Relaxed point defects in TaNbC (P3m1)

Each is one defect in a periodic cell, named by the atoms that it adds and removes. Nearby atoms may have rearranged, and its site needn't be the most stable one. Unless it was free, the lattice is the bulk crystal's, which may come from another functional.

One interstitial He atom (C18HeNb18Ta18), relaxed in r2SCAN with the lattice free:
55
Lattice="-4.6898 8.123 0 -0.0001 16.2459 -0.0002 0 27.0767 -9.9549" pbc="T T T"
Ta -4.689 46.031 -9.952
He -4.689 35.2 -8.209
Nb -3.124 28.881 -7.475
Nb -4.688 31.592 -7.475
Nb -1.571 31.584 -7.491
Nb -1.563 37.004 -7.475
Nb -3.116 39.708 -7.491
Nb -4.688 42.431 -7.491
Nb -1.646 26.126 -7.431
Nb -3.041 34.249 -7.431
Nb -4.688 37.103 -7.431
C -1.562 22.564 -6.211
C -3.141 25.263 -6.198
C -4.688 27.98 -6.211
C -1.56 27.978 -6.212
C -3.125 30.687 -6.211
C -4.688 33.398 -6.212
C -1.546 33.386 -6.198
C -3.127 36.101 -6.212
C -4.688 38.829 -6.198
Ta -1.56 18.961 -4.975
Ta -3.118 21.66 -4.975
Ta -4.688 24.369 -4.997
Ta -1.557 24.364 -4.976
Ta -3.127 27.084 -4.976
Ta -4.688 29.785 -4.98
Ta -1.569 29.783 -4.976
Ta -3.13 32.487 -4.976
Ta -4.688 35.2 -4.978
Nb -1.558 9.931 -2.504
Nb -3.125 12.636 -2.5
Nb -4.689 15.344 -2.5
Nb -1.574 15.337 -2.526
Nb -3.13 18.054 -2.505
Nb -4.689 20.754 -2.505
Nb -1.563 20.759 -2.501
Nb -3.113 23.46 -2.526
Nb -4.689 26.189 -2.526
C -3.115 9.032 -1.279
C -1.573 17.155 -1.28
C -4.689 22.552 -1.28
C -1.561 6.317 -1.24
C -4.689 11.735 -1.24
C -1.563 11.734 -1.234
C -3.127 14.44 -1.24
C -4.689 17.148 -1.234
C -3.124 19.857 -1.234
Ta -4.689 24.369 -0.157
Ta -1.567 8.12 -0.006
Ta -3.131 10.828 -0.006
Ta -4.688 13.539 -0.006
Ta -1.562 13.545 -0.006
Ta -3.12 16.243 -0.006
Ta -1.556 18.951 -0.006
Ta -3.125 21.668 -0.006
